Relaxed structures from a DFT study of a Si dangling bond (backed by one Ge, one O and one Si) near the interface of HfO2/SiO2 on Si0.75Ge0.25(001) strained to Si

They can include metastable forms and reference structures, such as a clean host or a free molecule. Learned potentials proposed many of the starting structures, and made any amorphous part.

A reaction's end (Ge22H4Hf33O130Si100, charge +1, net moment 1 μB), relaxed in r2SCAN:
289
Lattice="10.8885 0 0 0 10.8885 0 1.0626 -0.3853 38.1647" pbc="T T T"
O 2.842 2.772 0.105
Si 4.049 3.869 0.212
O 8.313 8.142 0.153
Si 9.479 9.276 0.189
Si 1.591 1.755 0.318
Si 2.002 7.06 0.278
Si 4.076 9.397 0.269
Si 7.208 6.982 0.392
Si 7.504 1.806 0.471
Si 9.147 3.578 0.473
Ge 2.829 0.061 1.542
Si 0.249 8.143 1.495
Si 8.516 0.059 1.632
Si 5.682 2.781 1.605
Si 3.071 5.512 1.637
Ge 5.59 8.186 1.631
Ge 8.307 5.389 1.735
Ge 0.064 2.76 1.769
Si 4.297 1.381 2.927
Si 9.812 6.795 2.949
Ge 1.558 4.217 2.987
Si 1.52 9.527 2.965
Ge 7.021 9.62 2.96
Si 6.916 4.095 3.132
Si 4.334 6.812 3.105
Si 9.763 1.299 3.173
Si 5.613 0.047 4.377
Ge 2.933 2.74 4.361
Si 8.344 2.719 4.432
Si 0.198 5.509 4.438
Si 2.91 8.206 4.371
Ge 8.404 8.163 4.35
Si 0.258 -0.041 4.469
Si 5.65 5.478 4.513
Si 1.587 1.371 5.801
Si 6.975 1.371 5.753
Si 4.26 4.11 5.782
Si 9.732 4.099 5.78
Si 7.04 6.834 5.819
Si 1.566 6.855 5.75
Si 9.742 9.523 5.771
Si 4.284 9.553 5.766
Ge 8.354 0.004 7.145
Si 2.964 0.046 7.17
Si 0.209 2.736 7.164
Ge 5.611 2.721 7.154
Ge 2.904 5.483 7.169
Si 8.407 5.477 7.176
Si 5.656 8.199 7.168
Ge 11.068 8.15 7.177
Si 9.734 1.373 8.525
Ge 6.998 4.124 8.543
Si 4.316 6.823 8.543
Ge 1.569 9.57 8.542
Si 4.289 1.373 8.589
Si 1.541 4.106 8.552
Si 9.72 6.802 8.601
Si 7.005 9.537 8.565
Si 5.687 0.03 9.942
Si 11.032 0.003 9.922
Si 2.945 2.795 9.911
Ge 8.355 2.7 9.963
Si 11.092 5.45 9.957
Si 5.629 5.471 9.957
Ge 2.959 8.176 9.966
Si 8.357 8.185 9.952
Si 1.55 1.395 11.138
Si 9.699 4.116 11.291
Si 1.558 6.807 11.332
Si 6.983 6.83 11.296
Si 4.371 9.56 11.292
Si 6.996 1.343 11.405
Si 4.305 4.113 11.366
Si 9.69 9.544 11.36
Ge 2.952 0.104 12.527
Ge 11.053 2.657 12.565
Si 2.971 5.533 12.715
Ge 8.327 5.471 12.716
Si 11.09 8.178 12.693
Si 8.33 -0.027 12.811
Si 5.656 2.731 12.776
Ge 5.679 8.19 12.767
Ge 1.557 4.075 13.896
Si 1.639 9.59 13.885
Si 4.282 1.33 14.089
Si 9.762 1.314 14.075
Si 9.74 6.846 14.09
Si 6.977 4.098 14.178
Si 4.227 6.911 14.196
Ge 7.029 9.523 14.364
Si 0.537 0.168 15.318
Si 2.631 2.503 15.251
Si 8.704 2.959 15.344
Si 10.915 5.21 15.256
Si 3.247 8.767 15.373
Si 5.049 10.42 15.421
Si 5.827 5.755 15.47
Si 8.25 7.829 15.648
O 1.558 1.372 15.742
O 9.812 4.095 15.801
O 7.057 6.747 15.885
H 0.799 5.82 16.356
O 3.057 3.304 16.589
O 8.172 2.178 16.672
O 11.179 10.232 16.713
H 5.294 -0.035 16.825
O 2.46 8.639 16.832
O 5.097 5.415 16.881
O 8.895 8.068 17.134
Si 1.264 9.353 17.7
O 6.469 3.552 18.02
Si 2.584 3.373 18.14
Si 7.847 2.711 18.173
O 1.059 3.968 18.235
O 10.024 5.897 18.157
Si 5.308 4.648 18.287
Si 9.778 7.484 18.381
O 11.211 8.236 18.388
O 2.676 1.89 18.744
O 9.218 3.459 18.652
O 3.822 4.212 18.801
Si 10.494 4.48 18.822
O 1.955 10.26 18.84
O 7.421 1.504 19.13
O 5.951 5.567 19.45
Si 2.059 0.75 19.697
O 8.991 7.724 19.799
O 0.557 1.27 20.05
O 6.655 10.064 20.139
Si 7.518 0.54 20.416
O 10.721 4.731 20.387
O 9.118 0.258 20.582
O 2.924 0.559 21.038
Si 6.385 5.183 20.97
Si 10.377 1.026 21.215
O 7.828 4.52 21.229
Si 9.188 7.985 21.395
Hf 5.99 8.796 21.479
O 5.279 4.15 21.59
O 6.383 6.656 21.668
O 10.365 8.946 21.734
O 7.069 1.202 21.809
O 3.244 5.746 21.819
Hf 9.707 4.455 22
O 4.139 8.219 22.033
O 10.02 2.411 22.056
O 9.314 6.574 22.243
O 7.851 8.57 22.22
O 2.849 3.128 22.321
Si 3.883 4.354 22.349
O 1.541 7.686 22.306
O 11.026 0.27 22.495
Si 3.005 7.174 22.526
O 5.377 10.273 22.737
Hf 3.145 1.023 22.953
O 11.287 4.806 23.304
Hf 0.685 9.222 23.281
O 2.575 9.944 23.447
Hf 7.573 6.632 23.499
Hf 6.571 0.84 23.699
O 4.897 1.952 23.746
O 1.581 1.803 23.889
O 3.833 4.59 24.006
O 6.463 5.001 23.975
Hf 10.426 1.528 24.119
O 8.853 4.853 24.107
O 8.4 1.973 24.164
O 3.338 7.197 24.202
O 5.87 7.609 24.196
Hf 1.839 3.817 24.331
Hf 4.427 9.184 24.287
O 11.455 7.816 24.816
Hf 10.423 6.021 24.893
O 8.725 7.443 24.948
O 10.629 10.59 24.891
Hf 5.03 5.913 25.14
O 6.211 10.136 25.051
O 3.706 0.327 25.213
Hf 7.494 3.596 25.17
O 10.991 3.064 25.414
O 1.372 5.468 25.625
O 6.574 1.66 25.707
Hf 4.534 2.19 25.881
O 2.708 2.999 26.055
O 5.579 4.002 26.086
Hf 2.147 7.306 26.166
O 3.706 8.761 26.188
O 6.692 6.26 26.478
O 3.751 6.012 26.665
O 8.594 9.757 26.68
O 9.781 5.981 26.767
Hf 6.81 -0.26 26.916
Hf 8.289 7.574 26.942
Hf 10.512 10.408 26.944
O 1.446 0.764 27.007
O 1.27 9.107 27.024
O 7.987 3.744 27.063
Hf 3.01 10.463 27.059
O 9.915 1.441 27.186
Hf 0.928 2.704 27.31
O 4.681 0.877 27.51
O 6.488 8.799 27.714
Hf 6.499 4.903 28.046
O 1.931 6.887 28.227
O 9.964 7.93 28.178
O 7.257 1.117 28.349
O 10.38 3.899 28.36
Hf 8.866 2.481 28.531
O 2.232 3.775 28.476
O 4.894 3.651 28.606
Hf 3.367 5.458 28.645
O 8.013 6.157 28.705
Hf 9.946 5.841 28.905
O 5.213 6.372 29.004
O 2.76 9.703 29.02
O 10.61 10.32 29.03
Hf 0.824 8.498 29.13
Hf 5.587 1.865 29.355
O 0.913 1.852 29.507
Hf 5.758 8.311 29.543
O 7.287 3.454 29.558
O 5.397 10.463 29.812
O 3.721 1.49 30.056
O 11.056 6.926 30.274
O 9.264 1.865 30.43
Hf 2.348 2.953 30.353
O 2.895 5.1 30.536
O 7.375 8.19 30.524
Hf 10.888 0.476 30.738
Hf 3.595 10.344 30.67
O 9.525 4.65 30.894
O 4.393 8.451 31.046
O 0.914 9.349 31.041
O 5.844 2.485 31.394
Hf 7.918 3.227 31.543
O 1.937 0.843 31.76
O 1.046 3.675 31.808
Si 10.566 4.489 32.109
Si 7.7 8.393 32.092
O 3.493 3.367 32.227
O 7.065 4.913 32.228
Hf 11.151 7.853 32.285
O 9.872 0.078 32.434
O 2.38 7.199 32.416
O 9.16 7.834 32.368
O 7.447 9.941 32.465
Hf 2.501 5.17 32.604
Si 4.823 2.586 32.665
O 7.798 1.697 32.796
O 11.221 5.799 32.779
O 6.488 7.578 32.909
O 3.206 9.824 32.858
Si 8.398 0.233 33.071
Si 2.741 0.462 33.143
O 4.252 1.109 33.056
O 4.713 5.928 33.094
Hf 4.045 7.938 33.105
O 9.748 3.571 33.213
Si 6.362 5.925 33.236
O 5.431 3.31 34
O 11.197 8.703 34.087
O 1.918 0.767 34.466
O 2.422 5.172 34.575
O 8.253 0.046 34.7
O 7.173 5.826 34.655
Si 9.968 3.421 34.866
O 3.408 7.59 34.975
O 11.495 2.874 35.217
O 8.784 2.491 35.426
O 9.628 4.897 35.421
O 9.252 7.456 35.405
O 3.478 2.533 35.496
Si 5.104 2.786 35.519
Si 10.754 8.12 35.51
Si 1.945 1.954 35.575
Si 8.48 6.045 35.6
Si 2.43 6.428 35.585
Si 7.795 1.224 35.699
O 6.183 1.556 35.671
O 11.815 6.963 35.898
O 5.438 3.781 36.779
O 10.806 9.201 36.765
O 1.847 1.268 37.048
O 2.845 5.851 37.062
O 7.868 5.973 37.112
O 8.111 0.755 37.211
H 5.792 9.586 37.231
H 10.726 3.646 37.335
O 4.024 7.911 37.975

A reaction's end (Ge22H4Hf33O130Si100, charge +1, net moment 1 μB), relaxed in r2SCAN:
289
Lattice="10.8885 0 0 0 10.8885 0 1.0626 -0.3853 38.1647" pbc="T T T"
O 2.84 2.775 0.098
O 8.308 8.146 0.145
Si 4.049 3.869 0.218
Si 9.477 9.277 0.196
Si 1.592 1.755 0.324
Si 1.999 7.062 0.287
Si 4.069 9.398 0.274
Si 7.204 6.986 0.398
Si 7.504 1.809 0.48
Si 9.143 3.581 0.481
Ge 2.826 0.064 1.538
Si 0.244 8.143 1.495
Si 8.517 0.06 1.631
Si 5.678 2.781 1.604
Si 3.073 5.514 1.636
Ge 5.586 8.188 1.624
Ge 8.302 5.396 1.732
Ge 0.064 2.76 1.762
Si 4.294 1.382 2.932
Ge 1.556 4.218 2.988
Si 9.808 6.797 2.956
Si 1.519 9.528 2.964
Ge 7.018 9.623 2.962
Si 6.914 4.098 3.13
Si 4.335 6.816 3.106
Si 9.765 1.302 3.173
Ge 2.929 2.742 4.349
Ge 8.4 8.168 4.34
Si 5.612 0.049 4.367
Si 8.343 2.721 4.422
Si 0.201 5.514 4.427
Si 2.912 8.21 4.364
Si 0.258 -0.04 4.464
Si 5.65 5.482 4.508
Si 6.974 1.374 5.748
Si 1.566 6.861 5.746
Si 1.587 1.372 5.798
Si 4.254 4.114 5.773
Si 9.732 4.104 5.772
Si 7.041 6.84 5.819
Si 9.739 9.527 5.768
Si 4.285 9.557 5.763
Ge 8.352 0.009 7.133
Si 0.202 2.734 7.149
Ge 5.607 2.728 7.131
Si 2.967 0.049 7.164
Ge 2.904 5.49 7.152
Si 8.412 5.483 7.164
Si 5.656 8.205 7.161
Ge 11.069 8.153 7.16
Si 9.731 1.375 8.523
Si 1.534 4.111 8.53
Ge 6.995 4.129 8.526
Si 4.313 6.826 8.537
Ge 1.566 9.57 8.538
Si 4.296 1.383 8.579
Si 9.724 6.812 8.594
Si 7.007 9.543 8.561
Si 5.689 0.041 9.93
Si 11.029 0.002 9.908
Ge 8.342 2.703 9.939
Si 2.935 2.803 9.881
Si 11.084 5.441 9.937
Si 5.643 5.49 9.934
Si 8.364 8.192 9.943
Ge 2.967 8.18 9.958
Si 1.567 1.386 11.117
Si 4.321 4.104 11.326
Si 9.667 4.136 11.273
Si 1.519 6.819 11.322
Si 6.996 6.841 11.296
Si 4.374 9.578 11.287
Si 6.998 1.35 11.403
Si 9.691 9.549 11.363
Ge 2.947 0.103 12.516
Ge 11 2.625 12.476
Si 3.15 5.721 12.594
Ge 8.32 5.473 12.724
Si 11.085 8.182 12.703
Ge 5.733 8.254 12.743
Si 8.343 -0.009 12.816
Si 5.644 2.74 12.759
H 2.561 4.879 13.819
Si 1.634 9.595 13.882
Si 4.276 1.337 14.065
Si 9.77 1.33 14.106
Ge 1.292 3.873 14.109
Si 9.721 6.874 14.103
Si 6.941 4.101 14.171
Si 4.306 7.009 14.207
Ge 7.045 9.565 14.398
Si 0.53 0.128 15.341
Si 2.642 2.399 15.324
Si 8.623 2.938 15.349
Si 10.789 5.258 15.398
Si 3.249 8.813 15.38
Si 5.05 10.456 15.427
Si 5.84 5.771 15.474
Si 8.249 7.854 15.664
O 9.65 4.137 15.834
O 1.626 1.238 15.851
O 7.072 6.752 15.901
O 3.095 3.254 16.613
O 8.123 2.135 16.677
O 11.128 10.167 16.712
H 5.281 0.019 16.828
O 2.465 8.652 16.834
O 5.087 5.437 16.876
O 8.911 8.069 17.145
Si 1.257 9.345 17.707
O 6.463 3.572 18
O 10.067 5.885 18.106
Si 7.826 2.708 18.174
Si 2.595 3.372 18.159
O 1.06 3.955 18.203
Si 5.306 4.669 18.283
Si 9.798 7.468 18.381
O 11.232 8.215 18.411
O 9.213 3.452 18.623
O 2.691 1.907 18.798
O 3.817 4.242 18.799
Si 10.496 4.464 18.807
O 1.941 10.283 18.824
O 7.387 1.526 19.154
O 5.957 5.577 19.448
Si 2.054 0.75 19.718
O 9.006 7.679 19.796
O 11.442 1.274 20.063
O 6.648 10.065 20.143
Si 7.508 0.541 20.425
O 10.713 4.723 20.367
O 9.111 0.266 20.563
Si 6.39 5.186 20.969
O 2.912 0.532 21.056
Si 10.364 1.026 21.22
O 7.833 4.522 21.22
Si 9.198 7.974 21.392
Hf 5.99 8.797 21.491
O 5.282 4.151 21.584
O 6.388 6.657 21.669
O 10.377 8.939 21.711
O 7.073 1.192 21.825
O 3.244 5.739 21.819
Hf 9.712 4.454 22
O 4.138 8.213 22.018
O 10.011 2.412 22.058
O 9.323 6.57 22.249
O 7.862 8.567 22.211
O 2.861 3.118 22.321
O 1.542 7.679 22.306
Si 3.888 4.35 22.351
O 10.997 0.262 22.502
Si 3.008 7.17 22.524
O 5.372 10.273 22.747
Hf 3.151 1.015 22.97
O 11.291 4.799 23.298
Hf 0.683 9.216 23.28
Hf 7.578 6.632 23.502
O 2.569 9.934 23.454
Hf 6.572 0.834 23.717
O 4.903 1.952 23.756
O 1.578 1.796 23.881
O 3.835 4.589 24.006
O 6.467 5.001 23.972
Hf 10.423 1.521 24.13
O 8.856 4.847 24.102
O 8.4 1.967 24.171
O 3.344 7.197 24.199
O 5.873 7.611 24.19
Hf 1.841 3.811 24.332
Hf 4.425 9.182 24.297
O 11.455 7.811 24.814
Hf 10.425 6.016 24.895
O 8.728 7.44 24.949
O 10.631 10.583 24.897
Hf 5.033 5.912 25.14
O 6.209 10.131 25.062
O 3.705 0.325 25.21
Hf 7.495 3.594 25.172
O 10.995 3.062 25.415
O 1.377 5.464 25.62
O 6.577 1.657 25.718
Hf 4.538 2.188 25.894
O 2.71 2.994 26.053
O 5.581 4 26.081
Hf 2.148 7.301 26.169
O 3.708 8.757 26.193
O 6.695 6.256 26.475
O 3.753 6.01 26.663
O 8.593 9.754 26.684
O 9.787 5.978 26.767
Hf 6.807 -0.266 26.93
Hf 8.291 7.572 26.947
O 1.447 0.76 27.007
O 1.271 9.102 27.026
Hf 10.511 10.403 26.952
O 7.99 3.742 27.062
Hf 3.008 10.458 27.066
O 9.916 1.438 27.186
Hf 0.93 2.7 27.317
O 4.683 0.865 27.511
O 6.491 8.79 27.719
Hf 6.503 4.9 28.048
O 1.933 6.883 28.227
O 9.965 7.928 28.18
O 7.26 1.114 28.356
O 10.383 3.897 28.36
Hf 8.869 2.478 28.536
O 2.237 3.77 28.476
O 4.9 3.641 28.597
Hf 3.369 5.454 28.648
O 8.016 6.157 28.703
Hf 9.948 5.837 28.91
O 5.216 6.365 29.004
O 2.76 9.703 29.023
O 10.611 10.317 29.034
Hf 0.826 8.495 29.136
Hf 5.592 1.863 29.364
O 0.916 1.85 29.505
O 7.291 3.455 29.559
Hf 5.759 8.304 29.55
O 5.401 10.459 29.813
O 3.723 1.488 30.056
O 11.06 6.921 30.274
O 9.269 1.865 30.431
Hf 2.349 2.949 30.358
O 2.898 5.094 30.536
O 7.376 8.184 30.529
Hf 10.891 0.474 30.744
Hf 3.599 10.341 30.675
O 9.529 4.651 30.893
O 4.393 8.448 31.047
O 0.914 9.346 31.044
O 5.844 2.488 31.395
Hf 7.921 3.228 31.55
O 1.94 0.842 31.759
O 1.047 3.673 31.809
Si 10.568 4.489 32.111
Si 7.702 8.389 32.097
O 3.493 3.364 32.229
O 7.065 4.913 32.229
Hf 11.154 7.852 32.296
O 9.873 0.077 32.435
O 2.383 7.196 32.418
O 9.162 7.829 32.369
O 7.451 9.938 32.468
Hf 2.505 5.168 32.612
Si 4.824 2.585 32.669
O 7.798 1.693 32.791
O 11.224 5.798 32.78
O 6.489 7.576 32.913
O 3.206 9.822 32.858
O 4.255 1.104 33.049
Si 8.398 0.231 33.076
Si 2.742 0.461 33.146
O 4.713 5.926 33.097
Hf 4.045 7.935 33.115
O 9.746 3.571 33.212
Si 6.363 5.922 33.242
O 5.433 3.308 34.002
O 11.195 8.704 34.091
O 1.918 0.768 34.465
O 2.424 5.172 34.579
O 8.253 0.047 34.702
O 7.175 5.822 34.658
Si 9.967 3.42 34.87
O 3.407 7.587 34.977
O 11.494 2.872 35.216
O 8.778 2.493 35.42
O 9.629 4.898 35.419
O 9.251 7.456 35.403
O 3.478 2.532 35.491
Si 5.104 2.785 35.526
Si 10.752 8.121 35.517
Si 1.945 1.952 35.579
Si 8.48 6.045 35.607
Si 2.428 6.425 35.594
Si 7.794 1.225 35.706
O 6.182 1.553 35.671
O 11.813 6.96 35.895
O 5.439 3.781 36.782
O 10.808 9.201 36.769
O 1.848 1.265 37.048
O 2.842 5.851 37.068
O 7.867 5.972 37.115
O 8.114 0.759 37.215
H 5.785 9.588 37.235
H 10.715 3.642 37.337
O 4.015 7.915 37.974

A reaction's end (Ge22H4Hf33O130Si100, charge +1, net moment 1 μB), relaxed in HSE06:
289
Lattice="10.8885 0 0 0 10.8885 0 1.0626 -0.3853 38.1647" pbc="T T T"
O 2.844 2.761 0.132
Si 4.048 3.857 0.227
O 8.317 8.136 0.179
Si 9.481 9.268 0.202
Si 1.596 1.744 0.333
Si 2.003 7.061 0.283
Si 4.073 9.395 0.281
Si 7.209 6.981 0.404
Si 7.498 1.799 0.49
Si 9.137 3.564 0.494
Si 0.251 8.138 1.506
Ge 2.829 0.055 1.561
Si 8.516 0.051 1.641
Si 5.679 2.774 1.622
Si 3.069 5.508 1.64
Ge 5.587 8.181 1.643
Ge 8.304 5.383 1.749
Ge 0.06 2.751 1.779
Si 4.298 1.376 2.94
Ge 1.556 4.215 2.989
Si 9.815 6.788 2.954
Si 1.517 9.519 2.977
Ge 7.02 9.616 2.967
Si 6.912 4.089 3.144
Si 4.331 6.803 3.112
Si 9.761 1.289 3.182
Si 5.612 0.041 4.385
Ge 2.93 2.737 4.366
Si 8.343 2.713 4.435
Si 0.195 5.503 4.444
Si 2.91 8.199 4.375
Ge 8.404 8.157 4.354
Si 5.647 5.473 4.521
Si 0.257 10.841 4.477
Si 1.564 6.85 5.75
Si 1.585 1.367 5.804
Si 6.974 1.366 5.753
Si 4.257 4.106 5.784
Si 9.73 4.093 5.781
Si 7.039 6.829 5.823
Si 4.282 9.547 5.769
Si 9.741 9.517 5.772
Ge 8.353 -0.001 7.144
Si 2.964 0.043 7.169
Si 0.207 2.732 7.163
Ge 5.609 2.716 7.154
Ge 2.901 5.479 7.17
Si 8.407 5.472 7.175
Ge 11.067 8.144 7.178
Si 5.656 8.195 7.168
Si 9.734 1.37 8.522
Ge 6.997 4.121 8.54
Si 4.316 6.82 8.54
Ge 1.568 9.568 8.539
Si 4.287 1.368 8.588
Si 1.537 4.101 8.55
Si 9.718 6.796 8.6
Si 7.003 9.532 8.563
Si 5.686 0.026 9.937
Si 11.029 0 9.916
Si 2.943 2.792 9.905
Si 8.356 8.181 9.945
Ge 8.354 2.695 9.96
Si 11.092 5.445 9.953
Si 5.626 5.468 9.951
Ge 2.96 8.174 9.962
Si 1.548 1.392 11.125
Si 9.699 4.114 11.283
Si 1.556 6.803 11.325
Si 6.979 6.828 11.283
Si 4.373 9.557 11.286
Si 6.993 1.338 11.4
Si 4.303 4.111 11.357
Si 9.689 9.54 11.35
Ge 2.952 0.104 12.514
Ge 11.051 2.651 12.553
Si 2.974 5.535 12.703
Ge 8.325 5.472 12.7
Si 11.088 8.175 12.679
Si 8.329 -0.032 12.799
Si 5.652 2.729 12.764
Ge 5.681 8.187 12.758
Ge 1.558 4.075 13.877
Si 1.638 9.586 13.868
Si 4.281 1.328 14.076
Si 9.758 1.309 14.062
Si 9.735 6.847 14.074
Si 6.974 4.098 14.157
Si 4.231 6.909 14.187
Ge 7.03 9.518 14.352
Si 2.629 2.502 15.234
Si 10.906 5.206 15.231
Si 0.539 0.166 15.296
Si 8.697 2.957 15.322
Si 3.249 8.767 15.351
Si 5.048 10.415 15.397
Si 5.833 5.752 15.457
Si 8.251 7.826 15.637
O 1.556 1.371 15.709
O 9.802 4.094 15.764
O 7.06 6.745 15.866
H 0.779 5.81 16.34
O 3.042 3.298 16.576
O 8.161 2.187 16.651
O 11.19 10.236 16.694
H 5.292 -0.046 16.803
O 2.47 8.649 16.813
O 5.115 5.402 16.869
O 8.898 8.063 17.121
Si 1.274 9.36 17.679
O 6.464 3.537 18.028
Si 2.577 3.377 18.126
Si 7.85 2.71 18.156
O 1.059 3.98 18.228
O 10.038 5.908 18.155
Si 5.31 4.639 18.277
Si 9.788 7.492 18.368
O 11.218 8.246 18.363
O 9.215 3.473 18.621
O 2.659 1.899 18.737
O 3.82 4.211 18.777
Si 10.493 4.486 18.811
O 1.961 10.266 18.822
O 7.449 1.496 19.113
O 5.946 5.556 19.444
Si 2.053 0.752 19.683
O 9.013 7.74 19.789
O 11.436 1.251 20.043
O 6.652 10.07 20.125
Si 7.517 0.54 20.405
O 10.703 4.716 20.377
O 9.112 0.253 20.592
O 2.918 0.572 21.023
Si 6.373 5.182 20.966
Si 10.374 1.021 21.213
O 7.811 4.524 21.24
Si 9.187 7.981 21.389
Hf 5.985 8.795 21.458
O 5.263 4.161 21.59
O 6.368 6.656 21.658
O 7.058 1.203 21.792
O 3.234 5.757 21.828
O 10.351 8.939 21.765
Hf 9.696 4.454 21.995
O 4.143 8.224 22.033
O 10.019 2.406 22.051
O 9.303 6.567 22.228
O 7.841 8.556 22.198
O 2.843 3.144 22.328
O 1.547 7.704 22.307
Si 3.874 4.368 22.354
O 11.025 0.271 22.492
Si 3.006 7.187 22.529
O 5.399 10.257 22.735
Hf 3.128 1.033 22.938
O 11.265 4.801 23.307
Hf 0.689 9.231 23.288
O 2.584 9.956 23.44
Hf 7.564 6.633 23.488
Hf 6.568 0.844 23.684
O 4.881 1.935 23.733
O 1.572 1.816 23.875
O 3.828 4.599 24.007
O 6.458 5.007 23.984
Hf 10.425 1.538 24.109
O 8.843 4.86 24.101
O 8.394 1.981 24.159
O 3.338 7.21 24.201
O 5.868 7.606 24.203
Hf 1.832 3.827 24.334
Hf 4.432 9.191 24.286
O 11.451 7.824 24.817
Hf 10.414 6.028 24.888
O 8.717 7.435 24.941
O 10.631 10.608 24.892
Hf 5.029 5.914 25.148
O 6.208 10.151 25.051
O 3.7 0.328 25.223
Hf 7.486 3.603 25.174
O 10.993 3.061 25.415
O 1.364 5.479 25.613
O 6.564 1.673 25.686
Hf 4.526 2.186 25.866
O 2.701 3.002 26.048
O 5.572 4.004 26.09
Hf 2.144 7.311 26.167
O 3.697 8.77 26.183
O 6.687 6.262 26.486
O 3.742 6.022 26.667
O 8.6 9.76 26.677
O 9.776 5.989 26.764
Hf 6.818 -0.253 26.911
Hf 8.29 7.574 26.94
Hf 10.518 10.422 26.945
O 1.447 0.768 27.018
O 1.27 9.114 27.03
O 7.974 3.746 27.069
Hf 3.009 10.466 27.067
O 9.92 1.45 27.2
Hf 0.926 2.705 27.314
O 4.68 0.893 27.506
O 6.499 8.813 27.72
Hf 6.499 4.911 28.054
O 1.926 6.89 28.224
O 9.965 7.924 28.179
O 7.25 1.13 28.34
O 10.375 3.904 28.361
Hf 8.862 2.489 28.535
O 2.231 3.775 28.478
O 4.897 3.671 28.627
Hf 3.366 5.461 28.647
O 8.015 6.164 28.704
Hf 9.947 5.85 28.899
O 5.206 6.388 29.004
O 2.762 9.705 29.028
O 10.612 10.319 29.027
Hf 0.822 8.502 29.13
Hf 5.585 1.872 29.355
O 0.912 1.858 29.522
Hf 5.763 8.324 29.547
O 7.286 3.454 29.567
O 5.391 10.469 29.803
O 3.723 1.496 30.062
O 11.052 6.93 30.273
O 9.254 1.858 30.427
Hf 2.349 2.959 30.357
O 2.884 5.098 30.534
O 7.373 8.208 30.535
Hf 10.883 0.475 30.737
Hf 3.598 10.353 30.675
O 9.534 4.631 30.92
O 0.9 9.348 31.04
O 4.407 8.47 31.057
O 5.85 2.477 31.405
Hf 7.92 3.225 31.551
O 1.94 0.834 31.764
O 1.061 3.675 31.824
Si 10.579 4.481 32.128
Si 7.709 8.401 32.099
O 3.507 3.378 32.219
O 7.071 4.907 32.249
Hf 11.154 7.851 32.287
O 9.876 0.084 32.437
O 2.393 7.203 32.421
O 9.166 7.841 32.366
O 7.459 9.944 32.484
Hf 2.511 5.176 32.606
Si 4.824 2.587 32.668
O 7.815 1.7 32.806
O 11.236 5.799 32.774
O 6.505 7.58 32.916
O 3.215 9.83 32.862
Si 8.409 0.237 33.082
Si 2.74 0.462 33.148
O 4.244 1.115 33.055
O 4.73 5.942 33.105
Hf 4.055 7.943 33.111
O 9.779 3.57 33.244
Si 6.377 5.931 33.247
O 5.423 3.299 34.011
O 11.192 8.693 34.094
O 1.92 0.771 34.47
O 2.434 5.187 34.576
O 8.266 0.05 34.71
O 7.186 5.834 34.666
Si 9.985 3.416 34.894
O 3.422 7.599 34.98
O 11.509 2.87 35.255
O 8.804 2.482 35.444
O 9.628 4.887 35.449
O 9.268 7.444 35.423
O 3.487 2.515 35.515
Si 5.109 2.772 35.529
Si 10.764 8.116 35.521
Si 1.954 1.941 35.593
Si 8.488 6.042 35.617
Si 2.446 6.438 35.588
Si 7.808 1.224 35.711
O 6.198 1.554 35.672
O 11.835 6.971 35.905
O 5.439 3.758 36.796
O 10.809 9.189 36.781
O 1.864 1.245 37.059
O 2.856 5.862 37.064
O 7.869 5.978 37.124
O 8.108 0.76 37.226
H 5.788 9.587 37.245
H 10.708 3.629 37.353
O 4.018 7.917 37.993
